Relaxed structures from a DFT study of an adlayer of atomic N on Al-terminated RuAl(100)

They can include metastable forms and reference structures, such as a clean host or a free molecule. Learned potentials proposed many of the starting structures, and made any amorphous part.

A slab (Al48N8Ru36), relaxed in rev-vdW-DF2 with the first 48 atoms held:
92
Lattice="10.7907 0 0 -4.1503 9.9606 0 0 0 22.5" pbc="T T F"
Al 0 0 6
Al 4.15 0.83 6
Al 8.3 1.66 6
Al 1.66 2.49 6
Al 5.81 3.32 6
Al -0.83 4.15 6
Al 3.32 4.98 6
Al 7.471 5.81 6
Al 0.83 6.64 6
Al 4.98 7.471 6
Al -1.66 8.3 6
Al 2.49 9.131 6
Ru 2.075 0.415 7.496
Ru 6.225 1.245 7.496
Ru -0.415 2.075 7.496
Ru 3.735 2.905 7.496
Ru 7.886 3.735 7.496
Ru 1.245 4.565 7.496
Ru 5.395 5.395 7.496
Ru -1.245 6.225 7.496
Ru 2.905 7.056 7.496
Ru 7.055 7.886 7.496
Ru 0.415 8.716 7.496
Ru 4.565 9.546 7.496
Al 0 0 8.993
Al 4.15 0.83 8.993
Al 8.3 1.66 8.993
Al 1.66 2.49 8.993
Al 5.81 3.32 8.993
Al -0.83 4.15 8.993
Al 3.32 4.98 8.993
Al 7.471 5.81 8.993
Al 0.83 6.64 8.993
Al 4.98 7.471 8.993
Al -1.66 8.3 8.993
Al 2.49 9.131 8.993
Ru 2.075 0.415 10.489
Ru 6.225 1.245 10.489
Ru -0.415 2.075 10.489
Ru 3.735 2.905 10.489
Ru 7.886 3.735 10.489
Ru 1.245 4.565 10.489
Ru 5.395 5.395 10.489
Ru -1.245 6.225 10.489
Ru 2.905 7.056 10.489
Ru 7.055 7.886 10.489
Ru 0.415 8.716 10.489
Ru 4.565 9.546 10.489
Al 0.01 0.025 11.942
Al 4.151 0.8 11.95
Al 1.646 2.463 11.934
Al 8.298 1.696 11.965
Al 5.862 3.349 11.975
Al -0.862 4.143 11.992
Al 3.35 5.023 11.956
Al 7.489 5.749 12.003
Al 0.82 6.685 11.995
Al 4.945 7.443 11.952
Al -1.628 8.294 11.982
Al 2.445 9.101 11.979
Ru 3.734 2.884 13.319
Ru 1.271 4.534 13.321
Ru 7.045 7.907 13.316
Ru 4.559 9.564 13.325
Ru 6.218 1.241 13.405
Ru 2.066 0.445 13.552
Ru -0.39 2.038 13.569
Ru 5.376 5.429 13.554
Ru -1.231 6.204 13.615
Ru 2.904 7.08 13.593
Ru 0.351 8.776 13.577
Ru 7.933 3.654 13.671
Al 5.675 3.384 14.856
Al 3.288 4.925 14.945
Al 7.394 5.944 14.885
Al 0.913 6.487 14.894
Al 5.038 7.558 14.974
Al 2.617 9.097 15.017
N 0.859 1.249 15.102
Al -0.571 4.294 15.064
Al -1.869 8.101 15.051
N -0.853 9.621 15.136
Al 1.932 2.744 15.193
N 9.184 2.781 15.192
Al 6.481 9.677 15.182
Al 4.434 1.083 15.281
Al 8.076 1.323 15.276
N 3.846 2.91 15.599
N 1.335 4.553 15.599
N 7.045 7.85 15.596
N 4.613 9.469 15.578
N 6.265 0.883 15.688

A slab (Al48N8Ru36), relaxed in rev-vdW-DF2 with the first 48 atoms held:
92
Lattice="10.7907 0 0 -4.1503 9.9606 0 0 0 22.5" pbc="T T F"
Al 0 0 6
Al 4.15 0.83 6
Al 8.3 1.66 6
Al 1.66 2.49 6
Al 5.81 3.32 6
Al -0.83 4.15 6
Al 3.32 4.98 6
Al 7.471 5.81 6
Al 0.83 6.64 6
Al 4.98 7.471 6
Al -1.66 8.3 6
Al 2.49 9.131 6
Ru 2.075 0.415 7.496
Ru 6.225 1.245 7.496
Ru -0.415 2.075 7.496
Ru 3.735 2.905 7.496
Ru 7.886 3.735 7.496
Ru 1.245 4.565 7.496
Ru 5.395 5.395 7.496
Ru -1.245 6.225 7.496
Ru 2.905 7.056 7.496
Ru 7.055 7.886 7.496
Ru 0.415 8.716 7.496
Ru 4.565 9.546 7.496
Al 0 0 8.993
Al 4.15 0.83 8.993
Al 8.3 1.66 8.993
Al 1.66 2.49 8.993
Al 5.81 3.32 8.993
Al -0.83 4.15 8.993
Al 3.32 4.98 8.993
Al 7.471 5.81 8.993
Al 0.83 6.64 8.993
Al 4.98 7.471 8.993
Al -1.66 8.3 8.993
Al 2.49 9.131 8.993
Ru 2.075 0.415 10.489
Ru 6.225 1.245 10.489
Ru -0.415 2.075 10.489
Ru 3.735 2.905 10.489
Ru 7.886 3.735 10.489
Ru 1.245 4.565 10.489
Ru 5.395 5.395 10.489
Ru -1.245 6.225 10.489
Ru 2.905 7.056 10.489
Ru 7.055 7.886 10.489
Ru 0.415 8.716 10.489
Ru 4.565 9.546 10.489
Al 1.631 2.476 11.94
Al -0.835 4.125 11.94
Al 3.341 5.003 11.929
Al 7.464 5.79 11.934
Al 10.761 0.022 11.966
Al 4.13 0.805 11.975
Al 8.288 1.64 12.002
Al 5.826 3.305 11.97
Al 0.882 6.694 11.963
Al 4.971 7.469 11.97
Al -1.629 8.356 11.952
Al 2.495 9.103 11.988
Ru 3.693 2.942 13.343
Ru 1.25 4.579 13.338
Ru -1.225 6.221 13.301
Ru 7.099 7.87 13.332
Ru 7.901 3.768 13.539
Ru 5.438 5.375 13.539
Ru 1.993 0.462 13.55
Ru 6.174 1.264 13.56
Ru -0.419 2.112 13.558
Ru 2.982 6.95 13.579
Ru 0.368 8.707 13.59
Ru 4.616 9.502 13.609
Al 2.474 9.075 14.741
Al 4.056 0.95 14.843
Al 8.176 1.503 14.915
Al 0.772 6.598 14.922
Al -1.665 8.196 14.947
Al 5.568 3.143 15.043
Al 5.263 7.594 15.027
Al 1.811 2.749 15.139
N 9.166 3.005 15.107
N 6.687 4.594 15.09
Al 6.633 9.673 15.051
N 0.781 1.306 15.179
Al -0.593 4.483 15.189
Al 3.131 4.76 15.175
N 4.238 6.145 15.183
Al 7.736 6.082 15.169
N 3.706 2.892 15.634
N 1.268 4.601 15.634
N -1.167 6.284 15.585
N 7.162 7.878 15.634

A slab (Al48N8Ru36), relaxed in rev-vdW-DF2 with the first 48 atoms held:
92
Lattice="10.7907 0 0 -4.1503 9.9606 0 0 0 22.5" pbc="T T F"
Al 0 0 6
Al 4.15 0.83 6
Al 8.3 1.66 6
Al 1.66 2.49 6
Al 5.81 3.32 6
Al -0.83 4.15 6
Al 3.32 4.98 6
Al 7.471 5.81 6
Al 0.83 6.64 6
Al 4.98 7.471 6
Al -1.66 8.3 6
Al 2.49 9.131 6
Ru 2.075 0.415 7.496
Ru 6.225 1.245 7.496
Ru -0.415 2.075 7.496
Ru 3.735 2.905 7.496
Ru 7.886 3.735 7.496
Ru 1.245 4.565 7.496
Ru 5.395 5.395 7.496
Ru -1.245 6.225 7.496
Ru 2.905 7.056 7.496
Ru 7.055 7.886 7.496
Ru 0.415 8.716 7.496
Ru 4.565 9.546 7.496
Al 0 0 8.993
Al 4.15 0.83 8.993
Al 8.3 1.66 8.993
Al 1.66 2.49 8.993
Al 5.81 3.32 8.993
Al -0.83 4.15 8.993
Al 3.32 4.98 8.993
Al 7.471 5.81 8.993
Al 0.83 6.64 8.993
Al 4.98 7.471 8.993
Al -1.66 8.3 8.993
Al 2.49 9.131 8.993
Ru 2.075 0.415 10.489
Ru 6.225 1.245 10.489
Ru -0.415 2.075 10.489
Ru 3.735 2.905 10.489
Ru 7.886 3.735 10.489
Ru 1.245 4.565 10.489
Ru 5.395 5.395 10.489
Ru -1.245 6.225 10.489
Ru 2.905 7.056 10.489
Ru 7.055 7.886 10.489
Ru 0.415 8.716 10.489
Ru 4.565 9.546 10.489
Al 4.147 0.805 11.939
Al 1.63 2.465 11.945
Al -1.635 8.309 11.93
Al 10.775 0.034 11.978
Al 8.324 1.659 12.004
Al 5.865 3.339 11.962
Al -0.854 4.13 11.966
Al 3.327 5.031 11.959
Al 7.478 5.747 11.966
Al 0.861 6.692 11.987
Al 4.94 7.47 11.975
Al 2.479 9.098 12.001
Ru 3.712 2.892 13.306
Ru 1.24 4.557 13.335
Ru 7.1 7.887 13.3
Ru 6.207 1.256 13.396
Ru -1.223 6.219 13.402
Ru 5.372 5.387 13.512
Ru 0.312 8.771 13.525
Ru 2.083 0.423 13.559
Ru -0.379 2.081 13.608
Ru 4.594 9.547 13.576
Ru 7.953 3.705 13.672
Ru 2.89 7.044 13.655
Al 5.679 3.351 14.847
Al 7.401 5.897 14.833
Al 5.119 7.439 14.868
Al 2.453 9.162 14.882
Al 3.286 4.896 14.962
Al 0.912 6.531 15.019
N 0.885 1.245 15.12
Al 8.06 1.459 15.129
N -0.855 9.564 15.135
Al 6.575 9.636 15.064
Al 1.931 2.738 15.196
N 9.235 2.896 15.212
Al 4.416 1.064 15.279
Al -0.589 4.464 15.285
Al -1.754 7.955 15.278
N 3.848 2.901 15.585
N 1.362 4.522 15.589
N 7.109 7.777 15.59
N 6.279 0.927 15.706
N -0.884 6.319 15.683

A slab (Al48N8Ru36), relaxed in rev-vdW-DF2 with the first 48 atoms held:
92
Lattice="10.7907 0 0 -4.1503 9.9606 0 0 0 22.5" pbc="T T F"
Al 0 0 6
Al 4.15 0.83 6
Al 8.3 1.66 6
Al 1.66 2.49 6
Al 5.81 3.32 6
Al -0.83 4.15 6
Al 3.32 4.98 6
Al 7.471 5.81 6
Al 0.83 6.64 6
Al 4.98 7.471 6
Al -1.66 8.3 6
Al 2.49 9.131 6
Ru 2.075 0.415 7.496
Ru 6.225 1.245 7.496
Ru -0.415 2.075 7.496
Ru 3.735 2.905 7.496
Ru 7.886 3.735 7.496
Ru 1.245 4.565 7.496
Ru 5.395 5.395 7.496
Ru -1.245 6.225 7.496
Ru 2.905 7.056 7.496
Ru 7.055 7.886 7.496
Ru 0.415 8.716 7.496
Ru 4.565 9.546 7.496
Al 0 0 8.993
Al 4.15 0.83 8.993
Al 8.3 1.66 8.993
Al 1.66 2.49 8.993
Al 5.81 3.32 8.993
Al -0.83 4.15 8.993
Al 3.32 4.98 8.993
Al 7.471 5.81 8.993
Al 0.83 6.64 8.993
Al 4.98 7.471 8.993
Al -1.66 8.3 8.993
Al 2.49 9.131 8.993
Ru 2.075 0.415 10.489
Ru 6.225 1.245 10.489
Ru -0.415 2.075 10.489
Ru 3.735 2.905 10.489
Ru 7.886 3.735 10.489
Ru 1.245 4.565 10.489
Ru 5.395 5.395 10.489
Ru -1.245 6.225 10.489
Ru 2.905 7.056 10.489
Ru 7.055 7.886 10.489
Ru 0.415 8.716 10.489
Ru 4.565 9.546 10.489
Al 1.654 2.459 11.931
Al 3.334 5.014 11.939
Al 0.843 6.655 11.937
Al 4.163 0.821 11.977
Al 8.314 1.7 11.966
Al 5.832 3.356 11.98
Al -0.856 4.091 11.964
Al 7.417 5.785 11.993
Al 4.986 7.454 11.956
Al -1.679 8.316 11.975
Al 2.458 9.146 11.966
Al -4.109 9.946 11.97
Ru 3.695 2.933 13.336
Ru 1.255 4.559 13.335
Ru -1.226 6.204 13.308
Ru 4.566 9.546 13.311
Ru 2.861 7.068 13.542
Ru 0.407 8.704 13.542
Ru 2.106 0.404 13.563
Ru 6.216 1.264 13.555
Ru -0.32 2.041 13.555
Ru 7.9 3.718 13.606
Ru 5.3 5.449 13.572
Ru 7.053 7.871 13.599
Al 8.357 1.562 14.837
Al 5.684 3.352 14.838
Al -0.782 4.222 14.922
Al 7.62 5.778 14.874
Al 5.043 7.747 15.018
Al -1.756 7.982 15.042
Al 2.674 9.356 15.031
Al 6.433 9.803 15.024
Al 4.261 1.143 15.052
Al 3.156 4.746 15.148
N 1.616 7.86 15.088
N -0.806 9.532 15.106
N 0.911 1.221 15.183
Al 1.806 2.753 15.156
Al 0.635 6.326 15.187
N 4.063 6.27 15.182
N 3.747 2.945 15.633
N 1.228 4.542 15.623
N -1.26 6.158 15.6
N 4.546 9.613 15.62

A slab (Al48N10Ru36), relaxed in rev-vdW-DF2 with the first 48 atoms held:
94
Lattice="10.7907 0 0 -4.1503 9.9606 0 0 0 22.5" pbc="T T F"
Al 0 0 6
Al 4.15 0.83 6
Al 8.3 1.66 6
Al 1.66 2.49 6
Al 5.81 3.32 6
Al -0.83 4.15 6
Al 3.32 4.98 6
Al 7.471 5.81 6
Al 0.83 6.64 6
Al 4.98 7.471 6
Al -1.66 8.3 6
Al 2.49 9.131 6
Ru 2.075 0.415 7.496
Ru 6.225 1.245 7.496
Ru -0.415 2.075 7.496
Ru 3.735 2.905 7.496
Ru 7.886 3.735 7.496
Ru 1.245 4.565 7.496
Ru 5.395 5.395 7.496
Ru -1.245 6.225 7.496
Ru 2.905 7.056 7.496
Ru 7.055 7.886 7.496
Ru 0.415 8.716 7.496
Ru 4.565 9.546 7.496
Al 0 0 8.993
Al 4.15 0.83 8.993
Al 8.3 1.66 8.993
Al 1.66 2.49 8.993
Al 5.81 3.32 8.993
Al -0.83 4.15 8.993
Al 3.32 4.98 8.993
Al 7.471 5.81 8.993
Al 0.83 6.64 8.993
Al 4.98 7.471 8.993
Al -1.66 8.3 8.993
Al 2.49 9.131 8.993
Ru 2.075 0.415 10.489
Ru 6.225 1.245 10.489
Ru -0.415 2.075 10.489
Ru 3.735 2.905 10.489
Ru 7.886 3.735 10.489
Ru 1.245 4.565 10.489
Ru 5.395 5.395 10.489
Ru -1.245 6.225 10.489
Ru 2.905 7.056 10.489
Ru 7.055 7.886 10.489
Ru 0.415 8.716 10.489
Ru 4.565 9.546 10.489
Al 4.13 0.818 11.95
Al 0.85 6.652 11.95
Al -1.657 8.324 11.95
Al 2.487 9.108 11.95
Al 0.019 0.023 11.957
Al 8.345 1.697 11.982
Al 1.646 2.464 11.957
Al 5.827 3.376 11.982
Al -0.847 4.095 11.982
Al 3.334 5.007 11.957
Al 7.426 5.773 11.982
Al 4.961 7.447 11.957
Ru 6.217 1.233 13.326
Ru -1.237 6.237 13.326
Ru 3.721 2.911 13.367
Ru 1.259 4.559 13.367
Ru 7.044 7.896 13.367
Ru 4.576 9.535 13.367
Ru 0.415 8.716 13.549
Ru 2.103 0.397 13.569
Ru -0.349 2.031 13.613
Ru 7.885 3.735 13.611
Ru 5.328 5.44 13.613
Ru 2.876 7.075 13.569
Al 8.217 1.607 14.932
Al 5.794 3.223 14.931
Al -0.813 4.248 14.932
Al 7.554 5.863 14.931
N 1.634 7.903 15.09
N -0.804 9.529 15.09
Al 4.335 1.115 15.197
N 0.91 1.192 15.191
Al 1.782 2.749 15.181
Al 3.199 4.722 15.179
N 4.069 6.28 15.191
Al 0.645 6.356 15.198
Al 5.172 7.682 15.181
Al -1.852 8.021 15.196
Al 2.682 9.41 15.198
Al 6.449 9.749 15.179
N 6.241 1.268 15.592
N 3.726 2.901 15.64
N 1.253 4.569 15.64
N -1.261 6.202 15.592
N 7.056 7.895 15.639
N 4.565 9.537 15.64

A slab (Al48N10Ru36), relaxed in rev-vdW-DF2 with the first 48 atoms held:
94
Lattice="10.7907 0 0 -4.1503 9.9606 0 0 0 22.5" pbc="T T F"
Al 0 0 6
Al 4.15 0.83 6
Al 8.3 1.66 6
Al 1.66 2.49 6
Al 5.81 3.32 6
Al -0.83 4.15 6
Al 3.32 4.98 6
Al 7.471 5.81 6
Al 0.83 6.64 6
Al 4.98 7.471 6
Al -1.66 8.3 6
Al 2.49 9.131 6
Ru 2.075 0.415 7.496
Ru 6.225 1.245 7.496
Ru -0.415 2.075 7.496
Ru 3.735 2.905 7.496
Ru 7.886 3.735 7.496
Ru 1.245 4.565 7.496
Ru 5.395 5.395 7.496
Ru -1.245 6.225 7.496
Ru 2.905 7.056 7.496
Ru 7.055 7.886 7.496
Ru 0.415 8.716 7.496
Ru 4.565 9.546 7.496
Al 0 0 8.993
Al 4.15 0.83 8.993
Al 8.3 1.66 8.993
Al 1.66 2.49 8.993
Al 5.81 3.32 8.993
Al -0.83 4.15 8.993
Al 3.32 4.98 8.993
Al 7.471 5.81 8.993
Al 0.83 6.64 8.993
Al 4.98 7.471 8.993
Al -1.66 8.3 8.993
Al 2.49 9.131 8.993
Ru 2.075 0.415 10.489
Ru 6.225 1.245 10.489
Ru -0.415 2.075 10.489
Ru 3.735 2.905 10.489
Ru 7.886 3.735 10.489
Ru 1.245 4.565 10.489
Ru 5.395 5.395 10.489
Ru -1.245 6.225 10.489
Ru 2.905 7.056 10.489
Ru 7.055 7.886 10.489
Ru 0.415 8.716 10.489
Ru 4.565 9.546 10.489
Al 0.011 0.017 11.939
Al 8.322 1.668 11.931
Al 7.449 5.802 11.931
Al 4.969 7.453 11.939
Al -1.661 8.323 11.931
Al 2.491 9.108 11.931
Al 4.142 0.831 11.951
Al 1.67 2.505 11.976
Al 5.806 3.327 11.951
Al -0.826 4.144 11.951
Al 3.31 4.966 11.976
Al 0.838 6.639 11.951
Ru 6.271 1.214 13.338
Ru -1.291 6.256 13.338
Ru 7.043 7.893 13.343
Ru 4.577 9.537 13.343
Ru 2.072 0.393 13.533
Ru -0.434 2.063 13.533
Ru 7.886 3.735 13.514
Ru 5.414 5.407 13.533
Ru 2.909 7.077 13.533
Ru 0.415 8.715 13.514
Ru 3.802 2.861 13.561
Ru 1.178 4.61 13.561
Al 1.773 2.66 14.847
Al 3.207 4.812 14.847
Al 4.412 0.96 14.997
Al 5.79 3.028 15
Al -0.812 4.443 14.999
Al 0.567 6.511 14.999
N 0.806 1.207 15.118
Al 8.175 1.385 15.113
N 9.108 2.892 15.087
N 6.664 4.578 15.087
Al 7.594 6.086 15.111
N 4.177 6.263 15.118
Al 5.152 7.729 15.109
N 1.665 7.911 15.087
Al -1.868 8.079 15.117
Al 2.696 9.353 15.115
N -0.833 9.518 15.087
Al 6.468 9.704 15.104
N 6.278 1.21 15.65
N -1.299 6.262 15.65
N 7.038 7.897 15.651
N 4.581 9.535 15.651

A slab (Al48N10Ru36), relaxed in rev-vdW-DF2 with the first 48 atoms held:
94
Lattice="10.7907 0 0 -4.1503 9.9606 0 0 0 22.5" pbc="T T F"
Al 0 0 6
Al 4.15 0.83 6
Al 8.3 1.66 6
Al 1.66 2.49 6
Al 5.81 3.32 6
Al -0.83 4.15 6
Al 3.32 4.98 6
Al 7.471 5.81 6
Al 0.83 6.64 6
Al 4.98 7.471 6
Al -1.66 8.3 6
Al 2.49 9.131 6
Ru 2.075 0.415 7.496
Ru 6.225 1.245 7.496
Ru -0.415 2.075 7.496
Ru 3.735 2.905 7.496
Ru 7.886 3.735 7.496
Ru 1.245 4.565 7.496
Ru 5.395 5.395 7.496
Ru -1.245 6.225 7.496
Ru 2.905 7.056 7.496
Ru 7.055 7.886 7.496
Ru 0.415 8.716 7.496
Ru 4.565 9.546 7.496
Al 0 0 8.993
Al 4.15 0.83 8.993
Al 8.3 1.66 8.993
Al 1.66 2.49 8.993
Al 5.81 3.32 8.993
Al -0.83 4.15 8.993
Al 3.32 4.98 8.993
Al 7.471 5.81 8.993
Al 0.83 6.64 8.993
Al 4.98 7.471 8.993
Al -1.66 8.3 8.993
Al 2.49 9.131 8.993
Ru 2.075 0.415 10.489
Ru 6.225 1.245 10.489
Ru -0.415 2.075 10.489
Ru 3.735 2.905 10.489
Ru 7.886 3.735 10.489
Ru 1.245 4.565 10.489
Ru 5.395 5.395 10.489
Ru -1.245 6.225 10.489
Ru 2.905 7.056 10.489
Ru 7.055 7.886 10.489
Ru 0.415 8.716 10.489
Ru 4.565 9.546 10.489
Al 0.019 0.014 11.954
Al 4.137 0.811 11.953
Al 8.328 1.709 11.978
Al 1.654 2.468 11.955
Al 5.829 3.35 11.959
Al -0.865 4.106 11.978
Al 3.356 5.024 11.979
Al 7.451 5.781 11.96
Al 0.836 6.663 11.953
Al 4.954 7.421 11.979
Al -1.647 8.32 11.952
Al 2.472 9.117 11.954
Ru 1.245 4.565 13.338
Ru 4.566 9.546 13.338
Ru 6.214 1.254 13.36
Ru 3.748 2.898 13.362
Ru -1.257 6.233 13.36
Ru 7.068 7.877 13.361
Ru 2.08 0.411 13.566
Ru -0.357 2.036 13.599
Ru 7.848 3.76 13.625
Ru 5.431 5.371 13.628
Ru 2.846 7.094 13.595
Ru 0.41 8.718 13.565
Al 8.245 1.563 14.894
Al -0.763 4.238 14.893
Al 3.252 4.893 14.897
Al 5.035 7.567 14.895
Al 4.313 1.067 15.126
Al -1.817 8.059 15.125
N -0.83 9.545 15.114
N 0.877 1.214 15.164
Al 1.837 2.772 15.226
Al 5.654 3.083 15.214
Al 7.63 6.046 15.213
Al 0.657 6.356 15.225
N 1.614 7.915 15.162
Al 2.687 9.398 15.225
Al 6.449 9.688 15.227
N 6.64 4.565 15.266
N 6.229 1.249 15.631
N 3.743 2.902 15.632
N 1.254 4.567 15.612
N -1.247 6.219 15.631
N 7.06 7.879 15.631
N 4.568 9.537 15.613

A slab (Al48N10Ru36), relaxed in rev-vdW-DF2 with the first 48 atoms held:
94
Lattice="10.7907 0 0 -4.1503 9.9606 0 0 0 22.5" pbc="T T F"
Al 0 0 6
Al 4.15 0.83 6
Al 8.3 1.66 6
Al 1.66 2.49 6
Al 5.81 3.32 6
Al -0.83 4.15 6
Al 3.32 4.98 6
Al 7.471 5.81 6
Al 0.83 6.64 6
Al 4.98 7.471 6
Al -1.66 8.3 6
Al 2.49 9.131 6
Ru 2.075 0.415 7.496
Ru 6.225 1.245 7.496
Ru -0.415 2.075 7.496
Ru 3.735 2.905 7.496
Ru 7.886 3.735 7.496
Ru 1.245 4.565 7.496
Ru 5.395 5.395 7.496
Ru -1.245 6.225 7.496
Ru 2.905 7.056 7.496
Ru 7.055 7.886 7.496
Ru 0.415 8.716 7.496
Ru 4.565 9.546 7.496
Al 0 0 8.993
Al 4.15 0.83 8.993
Al 8.3 1.66 8.993
Al 1.66 2.49 8.993
Al 5.81 3.32 8.993
Al -0.83 4.15 8.993
Al 3.32 4.98 8.993
Al 7.471 5.81 8.993
Al 0.83 6.64 8.993
Al 4.98 7.471 8.993
Al -1.66 8.3 8.993
Al 2.49 9.131 8.993
Ru 2.075 0.415 10.489
Ru 6.225 1.245 10.489
Ru -0.415 2.075 10.489
Ru 3.735 2.905 10.489
Ru 7.886 3.735 10.489
Ru 1.245 4.565 10.489
Ru 5.395 5.395 10.489
Ru -1.245 6.225 10.489
Ru 2.905 7.056 10.489
Ru 7.055 7.886 10.489
Ru 0.415 8.716 10.489
Ru 4.565 9.546 10.489
Al 4.134 0.818 11.939
Al 5.807 3.347 11.941
Al 3.33 4.999 11.946
Al 7.453 5.792 11.93
Al 0.846 6.648 11.945
Al -1.643 8.315 11.937
Al -0.004 0.01 11.979
Al 8.341 1.682 11.989
Al 1.644 2.463 11.95
Al -0.854 4.097 11.966
Al 4.963 7.483 11.979
Al 2.512 9.121 11.977
Ru 6.187 1.27 13.339
Ru 1.256 4.555 13.345
Ru -1.242 6.22 13.334
Ru 7.095 7.853 13.349
Ru 3.719 2.909 13.362
Ru 2.11 0.398 13.549
Ru 5.373 5.399 13.545
Ru 2.888 7.048 13.549
Ru 0.417 8.701 13.526
Ru -0.336 2.055 13.604
Ru 7.821 3.797 13.559
Ru 4.577 9.544 13.603
Al 8.177 1.681 14.809
Al -0.779 4.224 14.869
Al 5.217 7.621 15.015
Al 2.575 9.424 15.037
Al 6.601 9.678 15.016
Al 4.282 1.083 15.125
Al 3.158 4.728 15.121
N 4.117 6.221 15.109
N 1.626 7.857 15.078
Al -1.782 8.027 15.111
N -0.796 9.517 15.093
N 0.92 1.208 15.186
Al 1.794 2.749 15.175
Al 5.645 3.084 15.155
N 6.572 4.606 15.162
Al 7.678 6.003 15.164
Al 0.647 6.324 15.194
N 6.205 1.269 15.629
N 3.724 2.906 15.646
N 1.257 4.552 15.638
N -1.232 6.179 15.625
N 7.105 7.842 15.644

A slab (Al48N12Ru36), relaxed in rev-vdW-DF2 with the first 48 atoms held:
96
Lattice="10.7907 0 0 -4.1503 9.9606 0 0 0 22.5" pbc="T T F"
Al 0 0 6
Al 4.15 0.83 6
Al 8.3 1.66 6
Al 1.66 2.49 6
Al 5.81 3.32 6
Al -0.83 4.15 6
Al 3.32 4.98 6
Al 7.471 5.81 6
Al 0.83 6.64 6
Al 4.98 7.471 6
Al -1.66 8.3 6
Al 2.49 9.131 6
Ru 2.075 0.415 7.496
Ru 6.225 1.245 7.496
Ru -0.415 2.075 7.496
Ru 3.735 2.905 7.496
Ru 7.886 3.735 7.496
Ru 1.245 4.565 7.496
Ru 5.395 5.395 7.496
Ru -1.245 6.225 7.496
Ru 2.905 7.056 7.496
Ru 7.055 7.886 7.496
Ru 0.415 8.716 7.496
Ru 4.565 9.546 7.496
Al 0 0 8.993
Al 4.15 0.83 8.993
Al 8.3 1.66 8.993
Al 1.66 2.49 8.993
Al 5.81 3.32 8.993
Al -0.83 4.15 8.993
Al 3.32 4.98 8.993
Al 7.471 5.81 8.993
Al 0.83 6.64 8.993
Al 4.98 7.471 8.993
Al -1.66 8.3 8.993
Al 2.49 9.131 8.993
Ru 2.075 0.415 10.489
Ru 6.225 1.245 10.489
Ru -0.415 2.075 10.489
Ru 3.735 2.905 10.489
Ru 7.886 3.735 10.489
Ru 1.245 4.565 10.489
Ru 5.395 5.395 10.489
Ru -1.245 6.225 10.489
Ru 2.905 7.056 10.489
Ru 7.055 7.886 10.489
Ru 0.415 8.716 10.489
Ru 4.565 9.546 10.489
Al 0.007 0.011 11.952
Al 4.143 0.819 11.952
Al 8.308 1.671 11.952
Al 1.653 2.479 11.952
Al 5.817 3.332 11.952
Al -0.837 4.139 11.952
Al 3.328 4.991 11.952
Al 7.463 5.8 11.952
Al 0.838 6.651 11.952
Al 4.973 7.459 11.952
Al -1.653 8.311 11.952
Al 2.483 9.12 11.952
Ru 6.225 1.245 13.37
Ru 3.735 2.905 13.37
Ru 1.245 4.565 13.37
Ru -1.245 6.225 13.37
Ru 7.056 7.886 13.37
Ru 4.565 9.546 13.37
Ru 2.075 0.415 13.54
Ru -0.415 2.075 13.54
Ru 7.886 3.735 13.54
Ru 5.395 5.396 13.54
Ru 2.904 7.056 13.54
Ru 0.415 8.716 13.54
Al 4.311 1.069 15.12
N 0.831 1.245 15.094
Al 8.14 1.421 15.118
Al 1.82 2.73 15.12
N 9.132 2.905 15.094
Al 5.651 3.081 15.12
Al -0.671 4.39 15.119
N 6.641 4.565 15.096
Al 3.161 4.741 15.12
Al 7.63 6.05 15.12
N 4.15 6.226 15.096
Al 0.671 6.4 15.118
Al 5.14 7.71 15.12
N 1.659 7.886 15.094
Al -1.819 8.06 15.12
Al 2.651 9.37 15.119
N -0.83 9.546 15.094
Al 6.481 9.721 15.12
N 6.225 1.245 15.655
N 3.736 2.905 15.655
N 1.245 4.565 15.655
N -1.245 6.226 15.655
N 7.056 7.886 15.655
N 4.566 9.546 15.655
